Relaxed point defects in RbY2CuS4 (Cmcm)

Each is one defect in a periodic cell, named by the atoms that it adds and removes. Nearby atoms may have rearranged, and its site needn't be the most stable one. Unless it was free, the lattice is the bulk crystal's, which may come from another functional.

S in place of one Rb atom (Cu10Rb9S41Y20, charge -3), relaxed in r2SCAN:
80
Lattice="-9.9379 -6.8532 0 9.9379 -6.8532 0 0 0 13.7475" pbc="T T T"
Y -3.974 -8.684 0.848
Y 3.976 -8.683 0.847
Y 0.002 -8.649 0.845
Y -1.978 -1.836 0.866
Y 1.985 -1.839 0.87
S 1.967 -10.312 1.447
S -1.965 -10.325 1.45
S -4.011 -3.602 1.479
S 0.001 -3.608 1.477
S 4.019 -3.61 1.475
S 0.135 -12.406 3.442
Cu -5.915 -9.206 3.428
Cu 5.935 -9.19 3.433
Cu -1.949 -9.107 3.428
Cu 1.951 -9.102 3.432
S -7.913 -8.069 3.43
S 7.936 -8.044 3.433
S -3.989 -7.88 3.432
S 3.999 -7.878 3.432
S 0.002 -7.82 3.431
Rb -6.295 -5.398 3.436
Rb -2.037 -5.363 3.433
Rb 2.04 -5.364 3.432
Rb 6.288 -5.398 3.433
Cu 0.005 -2.338 3.432
S -1.964 -10.324 5.413
S 1.969 -10.306 5.419
S -4.01 -3.601 5.386
S 0 -3.606 5.388
S 4.019 -3.606 5.39
Y -3.969 -8.683 6.015
Y 3.981 -8.68 6.018
Y 0.005 -8.646 6.019
Y -1.98 -1.836 6
Y 1.985 -1.835 5.993
S -5.981 -6.85 6.879
S -1.998 -6.822 6.893
S 2 -6.823 6.897
S 5.988 -6.848 6.881
S -0.005 -0.101 7.084
Y -1.953 -11.859 7.677
Y 1.952 -11.861 7.67
Y -3.99 -5.017 7.711
Y 0.003 -5.011 7.719
Y 3.991 -5.019 7.711
S -3.972 -10.129 8.372
S 0.002 -10.112 8.381
S 3.976 -10.133 8.372
S -1.996 -3.291 8.372
S 2.001 -3.286 8.372
Cu 0.003 -11.42 10.305
Rb -5.978 -8.313 10.307
Rb -1.991 -8.321 10.308
Rb 1.998 -8.324 10.307
Rb 5.984 -8.316 10.307
S -7.945 -5.771 10.307
S -3.977 -5.811 10.307
S 0.004 -5.809 10.307
S 3.983 -5.812 10.306
S 7.95 -5.773 10.307
Cu -5.951 -4.576 10.306
Cu -1.986 -4.584 10.307
Cu 1.994 -4.582 10.304
Cu 5.958 -4.576 10.303
Rb 0.002 -1.458 10.307
S -3.97 -10.131 12.237
S 0.003 -10.115 12.232
S 3.979 -10.132 12.24
S -1.996 -3.292 12.243
S 2.003 -3.289 12.24
Y -1.952 -11.862 12.935
Y 1.959 -11.86 12.942
Y -3.991 -5.021 12.903
Y 0.004 -5.011 12.894
Y 3.995 -5.018 12.9
S 0 -0.097 13.532
S -5.984 -6.853 13.734
S 5.986 -6.851 13.733
S -1.995 -6.823 13.718
S 2.003 -6.822 13.718

S in place of one Y atom (Cu10Rb10S41Y19, charge +1), loosely relaxed in r2SCAN:
80
Lattice="-9.9379 -6.8532 0 9.9379 -6.8532 0 0 0 13.7475" pbc="T T T"
S 5.988 -6.827 0.049
S -0.012 -0.021 0.027
S -6.001 -6.834 0.052
S -0.005 -9.246 0.775
Y -3.95 -8.552 0.8
Y 3.938 -8.554 0.802
Y -2.001 -1.894 0.877
Y 1.99 -1.895 0.875
S -1.701 -10.293 1.459
S 1.69 -10.293 1.456
S -0.008 -3.581 1.514
S -4.077 -3.524 1.495
S 4.065 -3.527 1.499
S -0.006 -7.965 3.381
S -7.953 -7.912 3.444
S -3.967 -7.937 3.425
S 3.953 -7.933 3.428
S 7.942 -7.913 3.445
Rb -1.989 -5.414 3.398
Rb 1.975 -5.408 3.398
Rb -0.004 -12.288 3.53
Cu -5.982 -9.133 3.452
Cu -1.988 -9.121 3.457
Cu 1.975 -9.119 3.459
Cu 5.968 -9.13 3.451
Rb -5.961 -5.403 3.462
Rb 5.944 -5.399 3.463
Cu -0.005 -2.285 3.452
S -2.003 -10.425 5.366
S 1.986 -10.427 5.36
S -3.981 -3.569 5.379
S -0.003 -3.58 5.378
S 3.97 -3.572 5.382
Y -3.995 -8.685 6.032
Y -0.007 -8.668 5.99
Y 3.975 -8.689 6.035
Y -1.982 -1.86 6.035
Y 1.98 -1.861 6.031
S -0.002 -13.701 6.884
S -5.976 -6.852 6.88
S -1.996 -6.861 6.863
S 1.978 -6.858 6.864
S 5.958 -6.853 6.877
Y -2.014 -11.858 7.665
Y 2.003 -11.855 7.667
Y -3.976 -5.013 7.725
Y -0.012 -5.023 7.73
Y 3.957 -5.008 7.725
S -3.972 -10.133 8.372
S -0.009 -10.146 8.371
S 3.961 -10.133 8.372
S -1.996 -3.291 8.38
S 1.975 -3.29 8.378
Cu -0.01 -11.511 10.236
Rb -5.962 -8.313 10.317
Rb -1.988 -8.293 10.349
Rb 1.97 -8.294 10.348
Rb 5.952 -8.318 10.311
S -7.97 -5.75 10.323
S -4.005 -5.772 10.309
S -0.008 -5.79 10.319
S 3.989 -5.773 10.315
S 7.952 -5.756 10.314
Cu -2.001 -4.571 10.327
Cu 1.985 -4.572 10.324
Cu -5.979 -4.541 10.326
Cu 5.961 -4.539 10.325
Rb -0.006 -1.475 10.305
S -3.901 -10.145 12.297
S 3.895 -10.14 12.293
S -1.972 -3.276 12.264
S 1.961 -3.271 12.257
S -0.008 -10.201 12.375
Y -2.024 -11.99 12.875
Y 2.012 -11.992 12.882
Y 0.002 -5.104 12.944
Y -3.969 -4.97 12.897
Y 3.951 -4.959 12.899
S -2.104 -6.775 13.708
S 2.103 -6.785 13.713

S in place of one Y atom (Cu10Rb10S41Y19, charge -1), loosely relaxed in r2SCAN:
80
Lattice="-9.9379 -6.8532 0 9.9379 -6.8532 0 0 0 13.7475" pbc="T T T"
Y 3.835 -8.669 0.807
Y -3.809 -8.64 0.763
Y -1.994 -1.832 0.817
Y 2.043 -1.836 0.807
S -1.15 -9.258 1.26
S -3.991 -3.489 1.481
S 0.015 -3.528 1.482
S 4.038 -3.512 1.475
S -2.292 -10.92 1.574
S 2.102 -10.5 1.561
Rb -1.961 -5.4 3.33
Rb 1.991 -5.385 3.32
Rb 0.058 -12.226 3.412
Cu -5.947 -9.124 3.425
Cu -1.844 -9.081 3.413
Cu 1.956 -9.138 3.399
Cu 5.965 -9.107 3.434
S -3.915 -7.972 3.422
S -7.928 -7.905 3.43
S 7.955 -7.881 3.432
Rb -5.886 -5.415 3.426
Cu 0.004 -2.26 3.431
S 3.937 -7.949 3.457
S 0.081 -7.936 3.565
Rb 5.834 -5.469 3.636
S -1.964 -10.364 5.343
S 2.003 -10.441 5.417
S -3.954 -3.57 5.368
S 0.012 -3.575 5.355
S 3.963 -3.54 5.387
Y -3.985 -8.662 6.041
Y 3.983 -8.712 6.031
Y -1.971 -1.841 5.994
Y 1.982 -1.827 5.999
Y 0.052 -8.682 6.122
S 0.01 -13.69 6.853
S -5.953 -6.845 6.877
S -1.985 -6.843 6.893
S 2.002 -6.842 6.885
S 5.966 -6.846 6.85
Y -1.982 -11.867 7.686
Y -3.965 -4.992 7.729
Y 0.006 -4.992 7.728
Y 3.979 -4.999 7.733
Y 2.002 -11.867 7.755
S -1.98 -3.255 8.349
S -0.011 -10.157 8.415
S -3.945 -10.124 8.354
S 3.971 -10.12 8.379
S 2 -3.258 8.353
S 7.937 -5.871 10.204
Cu -0.011 -11.462 10.344
Rb -5.928 -8.298 10.343
Rb 5.929 -8.329 10.318
S -7.95 -5.783 10.342
S 3.989 -5.779 10.285
S -3.979 -5.749 10.287
S 0.005 -5.749 10.296
Cu -5.985 -4.569 10.315
Cu 2.009 -4.552 10.29
Cu 5.988 -4.574 10.275
Cu -1.988 -4.53 10.296
Rb 0.036 -1.475 10.309
Rb -1.949 -8.263 10.394
Rb 1.932 -8.286 10.42
S -3.885 -10.148 12.217
S 3.918 -10.093 12.226
S 2.002 -3.269 12.231
S -1.957 -3.224 12.221
S -0.048 -10.243 12.291
Y -1.961 -11.998 12.769
Y 0.004 -5.071 12.945
Y 3.992 -4.998 12.915
Y -3.987 -4.925 12.895
Y 1.975 -11.819 13.017
S -2.121 -6.603 13.648
S -5.939 -6.857 13.726
S 5.984 -6.874 13.727
S 2.096 -6.722 13.727
S 0.021 -0.035 13.726

S in place of one Y atom (Cu10Rb10S41Y19, charge -3), loosely relaxed in r2SCAN:
80
Lattice="-9.9379 -6.8532 0 9.9379 -6.8532 0 0 0 13.7475" pbc="T T T"
S 5.961 -6.841 0.015
S -0.032 -0.036 0.004
Y 3.709 -8.693 0.826
Y -2.054 -1.832 0.825
Y 1.971 -1.831 0.831
Y -3.853 -8.695 0.859
S 1.281 -7.098 0.943
S -2.098 -10.503 1.533
S 3.942 -3.558 1.515
S -4.055 -3.496 1.481
S -0.033 -3.535 1.512
S 2.057 -10.573 1.551
Rb -1.981 -5.441 3.334
Rb -0.034 -12.209 3.357
Cu -1.96 -9.175 3.423
Cu 1.929 -9.218 3.448
Rb -5.935 -5.427 3.436
Rb 5.908 -5.418 3.432
Cu -5.974 -9.127 3.453
Cu 5.939 -9.124 3.454
S -7.975 -7.913 3.463
S -3.975 -7.933 3.471
S 3.929 -7.939 3.461
S 7.929 -7.91 3.455
Cu -0.022 -2.284 3.47
S -0.015 -7.948 3.559
Rb 1.956 -5.392 3.583
S -2.028 -10.479 5.395
S 1.984 -10.495 5.403
S -3.971 -3.606 5.372
S -0.037 -3.58 5.408
S 3.962 -3.569 5.401
Y -3.959 -8.718 6.019
Y -0.019 -8.741 5.978
Y 3.942 -8.743 5.992
Y -2.02 -1.855 6.017
Y 1.967 -1.847 6.027
S -5.972 -6.888 6.885
S -2.003 -6.874 6.918
S 1.979 -6.873 6.908
S 5.929 -6.887 6.88
S -0.026 -0.045 6.884
Y -3.987 -5.045 7.734
Y 3.959 -5.028 7.739
Y -2.009 -11.906 7.76
Y 1.957 -11.91 7.755
Y -0.023 -5.037 7.766
S -0.04 -10.209 8.361
S 3.975 -10.179 8.355
S -3.986 -10.148 8.378
S -2.013 -3.29 8.379
S 1.967 -3.291 8.377
Rb 1.926 -8.391 10.128
Cu -0.023 -11.472 10.33
Rb -5.977 -8.338 10.347
S -7.964 -5.864 10.297
S 7.918 -5.858 10.313
S -3.997 -5.816 10.297
S -0.019 -5.79 10.321
S 3.978 -5.788 10.29
Cu -6.001 -4.623 10.293
Cu -2.021 -4.589 10.318
Cu 1.979 -4.577 10.313
Cu 5.974 -4.593 10.305
Rb -1.944 -8.319 10.359
Rb 5.928 -8.344 10.377
Rb -0.021 -1.5 10.374
S 0.011 -10.188 12.217
S 3.912 -10.152 12.209
S -3.917 -10.079 12.207
S -1.971 -3.342 12.283
S 1.953 -3.329 12.288
S 2.316 -6.921 12.867
Y -4.032 -5.002 12.922
Y 4.092 -4.904 12.907
Y -1.926 -11.788 12.979
Y 1.929 -11.821 12.968
Y -0.003 -5.229 13.053
S -6.006 -6.906 13.729
S -2.201 -6.749 13.711

S in place of one Y atom (Cu10Rb10S41Y19, charge -2, atomic moments summing to 0.8 μB), loosely relaxed in r2SCAN:
80
Lattice="-9.9379 -6.8532 0 9.9379 -6.8532 0 0 0 13.7475" pbc="T T T"
Y -3.77 -8.716 0.789
Y 3.833 -8.684 0.814
Y -2.007 -1.823 0.806
Y 2.051 -1.819 0.793
S -2.42 -11.092 1.465
S 2.085 -10.487 1.547
S -1.243 -9.418 1.457
S -3.988 -3.499 1.485
S 0.02 -3.515 1.481
S 4.023 -3.514 1.482
Rb -1.969 -5.359 3.327
Rb 2.037 -5.34 3.326
Rb 0.009 -12.168 3.352
Cu -5.963 -9.115 3.429
Cu 1.951 -9.12 3.417
Cu 5.973 -9.108 3.437
S -7.941 -7.879 3.423
S -3.955 -7.923 3.44
S 7.959 -7.876 3.431
Rb -5.918 -5.38 3.414
Cu 0.008 -2.25 3.431
Cu -1.838 -8.834 3.544
S 3.956 -7.934 3.455
S 0.134 -7.777 3.671
Rb 5.837 -5.46 3.7
S -1.962 -10.356 5.338
S 2.003 -10.44 5.408
S -3.952 -3.573 5.37
S 0.015 -3.566 5.359
S 3.965 -3.522 5.399
Y -3.965 -8.66 6.039
Y 3.982 -8.717 6.014
Y -1.974 -1.84 5.991
Y 1.98 -1.811 5.995
Y 0.061 -8.679 6.114
S 0.006 -13.686 6.834
S -5.946 -6.845 6.867
S -1.985 -6.833 6.936
S 2.025 -6.848 6.934
S 5.966 -6.842 6.851
Y -1.969 -11.843 7.666
Y -3.969 -4.988 7.738
Y 0.014 -4.986 7.732
Y 3.982 -4.996 7.741
Y 2 -11.865 7.761
S -3.944 -10.123 8.35
S 0 -10.156 8.412
S 3.973 -10.117 8.375
S -1.975 -3.257 8.35
S 2.003 -3.255 8.353
S 7.937 -5.902 10.153
Cu 0 -11.49 10.302
Rb -5.924 -8.314 10.339
Rb 5.931 -8.345 10.327
S -7.925 -5.833 10.309
S -3.969 -5.764 10.292
S 0.014 -5.755 10.301
S 3.99 -5.787 10.288
Cu -5.978 -4.579 10.302
Cu 2.015 -4.552 10.29
Cu 5.993 -4.592 10.257
Cu -1.982 -4.542 10.295
Rb 0.038 -1.49 10.322
Rb -1.946 -8.285 10.391
Rb 1.945 -8.306 10.418
S -0.038 -10.267 12.226
S -3.901 -10.146 12.181
S 3.929 -10.107 12.218
S -1.96 -3.254 12.23
S 2.003 -3.284 12.237
Y -1.954 -11.99 12.703
Y -3.993 -4.955 12.909
Y 4.006 -4.99 12.913
Y 1.969 -11.811 12.983
Y 0.003 -5.088 12.963
S -5.924 -6.865 13.731
S 5.963 -6.9 13.656
S 2.114 -6.711 13.717
S -2.116 -6.647 13.667
S 0.02 -0.045 13.696

S in place of one Cu atom (Cu9Rb10S41Y20, charge +1), loosely relaxed in r2SCAN:
80
Lattice="-9.9379 -6.8532 0 9.9379 -6.8532 0 0 0 13.7475" pbc="T T T"
S 0.004 -13.701 0.002
S -5.977 -6.862 0.003
Y -1.969 -1.888 0.682
Y 1.965 -1.886 0.717
Y -3.972 -8.688 0.822
Y 0.002 -8.696 0.842
Y 3.976 -8.693 0.819
S -0.004 -3.59 1.34
S -1.996 -10.411 1.501
S 1.999 -10.411 1.5
S -3.96 -3.561 1.464
S 3.963 -3.551 1.472
Rb 0.009 -12.155 3.433
Cu -5.873 -9.165 3.427
Cu 5.847 -9.183 3.415
Cu -1.991 -9.119 3.441
Cu 1.993 -9.12 3.44
S -7.869 -7.896 3.422
S -3.976 -7.888 3.434
S 0.003 -7.91 3.438
S 3.975 -7.883 3.43
S 7.796 -7.838 3.366
Rb -5.933 -5.353 3.444
Rb -1.942 -5.351 3.393
Rb 1.952 -5.349 3.39
Rb 5.913 -5.318 3.447
S -0.125 -1.736 3.844
S -1.992 -10.414 5.38
S 2.012 -10.413 5.379
S -3.913 -3.532 5.37
S 3.942 -3.539 5.381
S 0.027 -3.706 5.499
Y -3.979 -8.693 6.044
Y 0.01 -8.7 6.03
Y 4.002 -8.69 6.039
Y -1.915 -1.834 6.131
Y 1.959 -1.839 6.134
S -5.975 -6.853 6.866
S -1.994 -6.881 6.885
S 2.01 -6.882 6.888
S 5.999 -6.856 6.865
S -9.925 -6.854 7.002
Y -1.986 -11.847 7.746
Y 1.997 -11.845 7.745
Y -3.967 -5.027 7.713
Y 3.985 -5.035 7.718
Y 0.005 -5.107 7.786
S -3.989 -10.146 8.37
S 0.006 -10.133 8.379
S 4.004 -10.146 8.364
S -1.975 -3.32 8.383
S 1.992 -3.327 8.388
Cu 0.005 -11.427 10.32
Rb -5.966 -8.325 10.297
Rb -2.001 -8.345 10.315
Rb 2.011 -8.346 10.312
Rb 5.975 -8.322 10.29
S 0.005 -5.862 10.317
S -7.943 -5.793 10.32
S -3.981 -5.827 10.29
S 3.99 -5.826 10.299
S 7.954 -5.794 10.321
Cu -5.95 -4.582 10.302
Cu -1.984 -4.64 10.287
Cu 1.992 -4.637 10.298
Cu 5.962 -4.583 10.307
Rb 0.007 -1.462 10.304
S -3.979 -10.147 12.245
S 3.99 -10.148 12.24
S -2.002 -3.326 12.181
S 2.006 -3.32 12.193
S 0.004 -10.141 12.256
Y -1.987 -11.856 12.898
Y 1.995 -11.854 12.896
Y 0.006 -5.059 12.884
Y -3.988 -5.044 12.873
Y 3.989 -5.034 12.879
S -1.993 -6.865 13.74
S 2 -6.865 13.742
S 5.971 -6.862 13.742

Rb in place of one S atom (Cu10Rb11S39Y20, charge +1), loosely relaxed in r2SCAN:
80
Lattice="-9.9379 -6.8532 0 9.9379 -6.8532 0 0 0 13.7475" pbc="T T T"
S -5.949 -6.915 -0.001
S 1.998 -6.895 -0.001
S 5.945 -6.921 0.001
Y 0 -8.824 0.625
Y -1.991 -1.885 0.844
Y 1.989 -1.882 0.845
Y 3.979 -8.75 0.881
Y -3.984 -8.748 0.877
S -1.962 -10.478 1.464
S 1.958 -10.478 1.466
S -3.98 -3.607 1.517
S -0.001 -3.606 1.492
S 3.975 -3.606 1.516
S -0.001 -7.845 3.12
Cu -5.946 -9.153 3.447
Cu -1.975 -9.169 3.375
Cu 1.971 -9.173 3.382
Cu 5.942 -9.153 3.448
S -7.945 -7.946 3.424
S -3.953 -7.94 3.447
S 3.949 -7.942 3.448
S 7.941 -7.946 3.424
Rb -2.032 -5.365 3.42
Rb 2.03 -5.366 3.421
Cu -0.002 -2.304 3.42
Rb 0 -12.277 3.467
Rb -6.005 -5.404 3.48
Rb 5.998 -5.404 3.477
S 0 -3.604 5.349
S -4.025 -3.576 5.392
S 4.022 -3.577 5.391
S -1.838 -10.304 5.469
S 1.827 -10.298 5.476
Y -0.004 -8.367 5.552
Y -3.947 -8.696 6.044
Y 3.944 -8.692 6.045
Y -1.988 -1.873 6.006
Y 1.99 -1.871 6.005
S -1.976 -6.787 6.808
S 1.97 -6.777 6.796
S -0.002 -0.086 6.787
S -5.974 -6.874 6.868
S 5.975 -6.876 6.875
Y -1.941 -12 7.749
Y -4.03 -4.972 7.732
Y 4.025 -4.975 7.728
Y -0.003 -4.927 7.713
Y 1.941 -12.007 7.755
S -3.836 -10.133 8.392
S 3.829 -10.133 8.396
S -2.011 -3.282 8.383
S 2.007 -3.283 8.384
Rb 0.02 -8.76 8.646
Cu -0.003 -11.594 9.983
Rb -5.95 -8.372 10.325
Rb 5.952 -8.371 10.322
S -7.919 -5.887 10.321
S -0.001 -5.884 10.292
S 7.917 -5.885 10.318
S -4.011 -5.761 10.297
S 4.01 -5.759 10.296
Cu -5.997 -4.586 10.32
Cu -1.969 -4.614 10.295
Cu 1.968 -4.616 10.295
Cu 5.997 -4.584 10.316
Rb -0.003 -1.497 10.34
Rb -2.269 -8.238 10.725
Rb 2.265 -8.235 10.736
S 0 -10.231 12.035
S -1.984 -3.343 12.25
S -3.994 -10.231 12.305
S 4 -10.24 12.31
S 1.981 -3.347 12.252
Y -1.984 -11.969 12.861
Y 1.978 -11.968 12.864
Y -3.963 -5.066 12.931
Y 3.974 -5.056 12.928
Y -0.007 -5.042 12.909
S -1.996 -6.91 13.743
S -0.002 -0.058 13.736

Rb in place of one S atom (Cu10Rb11S39Y20, charge +3), loosely relaxed in r2SCAN:
80
Lattice="-9.9379 -6.8532 0 9.9379 -6.8532 0 0 0 13.7475" pbc="T T T"
S -5.946 -6.822 0.024
S 5.947 -6.82 0.024
S 0 -0.001 0.027
S -1.948 -6.793 0.062
S 1.949 -6.794 0.064
Y -0.001 -8.72 0.251
Y -3.956 -8.644 0.811
Y 3.957 -8.645 0.809
Y -1.997 -1.837 0.852
Y 1.996 -1.837 0.852
S -1.842 -10.268 1.471
S 1.841 -10.27 1.467
S -0.001 -3.578 1.512
S -4.044 -3.52 1.483
S 4.042 -3.519 1.484
Rb 0 -12.249 3.436
Cu -2.538 -9.503 3.438
Cu 2.539 -9.505 3.434
Cu -5.933 -9.096 3.436
Cu 5.932 -9.096 3.436
S -7.947 -7.923 3.436
S 7.947 -7.923 3.436
S -3.966 -7.837 3.437
S 3.965 -7.837 3.436
Rb 0.002 -7.66 3.437
Rb -5.993 -5.435 3.437
Rb 5.993 -5.434 3.436
Rb -2.15 -5.165 3.436
Rb 2.151 -5.163 3.437
Cu -0.001 -2.267 3.437
S -1.841 -10.27 5.406
S 1.842 -10.269 5.403
S 0 -3.578 5.362
S -4.042 -3.519 5.389
S 4.044 -3.519 5.39
Y -1.995 -1.836 6.021
Y 1.998 -1.837 6.021
Y -3.956 -8.645 6.064
Y 3.957 -8.644 6.063
Y 0.002 -8.719 6.623
S -5.947 -6.821 6.849
S -1.949 -6.793 6.808
S 1.95 -6.794 6.812
S 5.946 -6.821 6.849
S 0.001 -0.001 6.846
Y -2.019 -11.955 7.732
Y 2.017 -11.953 7.732
Y -3.989 -4.961 7.736
Y 3.988 -4.961 7.736
Y -0.001 -4.925 7.747
S -3.919 -10.146 8.365
S 3.918 -10.146 8.364
S -2.007 -3.254 8.375
S 2.007 -3.254 8.375
S -0.002 -10.281 8.573
Cu 0 -11.721 10.31
Rb -5.906 -8.346 10.311
Rb -2.039 -8.279 10.311
Rb 2.04 -8.28 10.309
Rb 5.906 -8.347 10.309
S -7.896 -5.898 10.31
S 7.896 -5.899 10.311
S -3.982 -5.764 10.31
S 0 -5.797 10.31
S 3.983 -5.764 10.311
Cu -5.985 -4.569 10.309
Cu -1.982 -4.561 10.31
Cu 1.983 -4.562 10.31
Cu 5.986 -4.569 10.311
Rb 0 -1.5 10.31
S 0.002 -10.281 12.048
S -2.007 -3.254 12.245
S 2.009 -3.254 12.245
S -3.917 -10.146 12.257
S 3.921 -10.146 12.255
Y -2.016 -11.954 12.889
Y 2.02 -11.954 12.888
Y -3.988 -4.962 12.884
Y 3.989 -4.96 12.885
Y 0.001 -4.924 12.873

Rb in place of one S atom (Cu10Rb11S39Y20, charge +2, atomic moments summing to 0.6 μB), relaxed in r2SCAN:
80
Lattice="-9.9379 -6.8532 0 9.9379 -6.8532 0 0 0 13.7475" pbc="T T T"
S 1.997 -6.886 0.002
Y -0.003 -8.78 0.655
Y -1.99 -1.881 0.837
Y 1.986 -1.88 0.837
Y -3.984 -8.73 0.874
Y 3.983 -8.73 0.876
S -1.959 -10.46 1.465
S 1.955 -10.459 1.466
S -3.985 -3.591 1.511
S -0.003 -3.596 1.487
S 3.981 -3.59 1.51
S -0.001 -7.836 3.149
Rb -0.002 -12.28 3.443
Cu -5.946 -9.151 3.449
Cu -1.967 -9.164 3.382
Cu 1.963 -9.167 3.386
Cu 5.943 -9.152 3.449
S -7.945 -7.948 3.424
S 7.942 -7.948 3.424
Rb -2.035 -5.364 3.401
Rb 2.032 -5.364 3.401
Cu -0.002 -2.308 3.422
S -3.948 -7.942 3.451
S 3.945 -7.944 3.451
Rb -6.001 -5.407 3.455
Rb 5.997 -5.407 3.452
S -0.002 -3.621 5.348
S -4.03 -3.585 5.389
S 4.029 -3.585 5.388
S -1.817 -10.319 5.472
S 1.811 -10.315 5.477
Y -0.004 -8.352 5.578
Y -3.931 -8.71 6.032
Y 3.931 -8.71 6.032
Y -1.988 -1.902 5.985
Y 1.987 -1.903 5.984
S -5.95 -6.898 6.85
S -0.002 -0.069 6.807
S 5.946 -6.898 6.853
S -1.967 -6.825 6.864
S 1.964 -6.821 6.854
Y -2.033 -12.068 7.658
Y 2.03 -12.072 7.66
Y -4.022 -4.976 7.734
Y -0.002 -4.953 7.728
Y 4.015 -4.977 7.733
S -3.817 -10.137 8.378
S 3.807 -10.136 8.381
S -2.012 -3.29 8.373
S 2.007 -3.289 8.373
Rb 0.018 -8.927 8.709
Cu -0.001 -11.748 10.313
Rb -5.956 -8.363 10.313
Rb 5.954 -8.363 10.314
S 0 -5.898 10.291
S -7.926 -5.846 10.266
S 7.924 -5.845 10.266
S -4.028 -5.741 10.297
S 4.026 -5.74 10.297
Cu -5.998 -4.551 10.315
Cu -1.969 -4.614 10.292
Cu 1.968 -4.613 10.291
Cu 5.997 -4.55 10.313
Rb -0.002 -1.518 10.322
Rb -2.285 -8.193 10.719
Rb 2.29 -8.188 10.738
S 0.001 -10.192 12.061
S -1.983 -3.334 12.24
S 1.983 -3.332 12.239
S -3.993 -10.212 12.3
S 3.994 -10.214 12.302
Y -2.005 -11.937 12.893
Y 2.004 -11.937 12.894
Y -3.966 -5.041 12.931
Y 0 -5.025 12.906
Y 3.965 -5.038 12.931
S -5.96 -6.899 13.728
S -1.998 -6.888 13.742
S 5.958 -6.898 13.727
S -0.001 -0.032 13.725

Rb in place of one Y atom (Cu10Rb11S40Y19, charge -2), loosely relaxed in r2SCAN:
80
Lattice="-9.9379 -6.8532 0 9.9379 -6.8532 0 0 0 13.7475" pbc="T T T"
S 0 -0.003 0.015
Y -3.916 -8.675 0.841
Y 3.914 -8.673 0.842
Rb -0.002 -8.544 0.756
Y -1.999 -1.804 0.83
Y 1.998 -1.804 0.83
S -3.971 -3.508 1.488
S -0.001 -3.536 1.488
S 3.969 -3.507 1.487
S -2.187 -10.551 1.555
S 2.18 -10.55 1.552
Rb -0.001 -12.184 3.364
Cu -5.963 -9.111 3.443
Cu 5.96 -9.111 3.444
S -7.957 -7.889 3.444
S 7.954 -7.89 3.444
Rb -1.97 -5.415 3.38
Rb 1.97 -5.415 3.38
Cu -0.001 -2.267 3.438
Cu -1.985 -9.177 3.463
Cu 1.975 -9.177 3.47
S -3.957 -7.921 3.46
S 3.954 -7.921 3.461
Rb -5.906 -5.415 3.475
Rb 5.903 -5.417 3.476
S -0.003 -7.918 3.68
S -2.001 -10.474 5.416
S 2 -10.473 5.415
S -3.96 -3.574 5.374
S 0.001 -3.58 5.366
S 3.96 -3.574 5.373
Y -3.956 -8.723 6.017
Y 3.957 -8.723 6.017
Y -1.984 -1.844 6.008
Y 1.986 -1.844 6.008
Y 0.001 -8.746 6.083
S -5.952 -6.878 6.877
S -2.003 -6.877 6.939
S 2.001 -6.875 6.938
S 5.951 -6.879 6.876
S -0.001 -0.031 6.874
Y -3.977 -5.023 7.725
Y -0.003 -5.029 7.717
Y 3.975 -5.023 7.724
Y -1.99 -11.901 7.753
Y 1.986 -11.9 7.753
S -3.972 -10.152 8.369
S -0.002 -10.199 8.406
S 3.969 -10.153 8.369
S -1.986 -3.29 8.354
S 1.984 -3.291 8.354
Cu -0.001 -11.584 10.249
Rb -5.919 -8.328 10.303
Rb -1.96 -8.307 10.327
Rb 1.959 -8.307 10.327
Rb 5.918 -8.331 10.304
S -7.907 -5.88 10.297
S 7.905 -5.881 10.298
S -3.975 -5.775 10.297
S 0 -5.775 10.317
S 3.975 -5.776 10.298
Cu -5.978 -4.583 10.306
Cu -1.989 -4.554 10.307
Cu 1.989 -4.555 10.307
Cu 5.978 -4.583 10.304
Rb -0.001 -1.469 10.288
S 0.001 -10.308 12.104
S -3.917 -10.087 12.212
S 3.916 -10.087 12.214
S -1.983 -3.237 12.229
S 1.984 -3.239 12.229
Y -1.98 -11.845 12.939
Y 1.981 -11.848 12.939
Y -0.002 -4.993 12.917
Y -4.03 -4.941 12.888
Y 4.032 -4.94 12.887
S -5.979 -6.869 13.723
S 5.978 -6.867 13.721
S -2.188 -6.64 13.696
S 2.187 -6.633 13.698
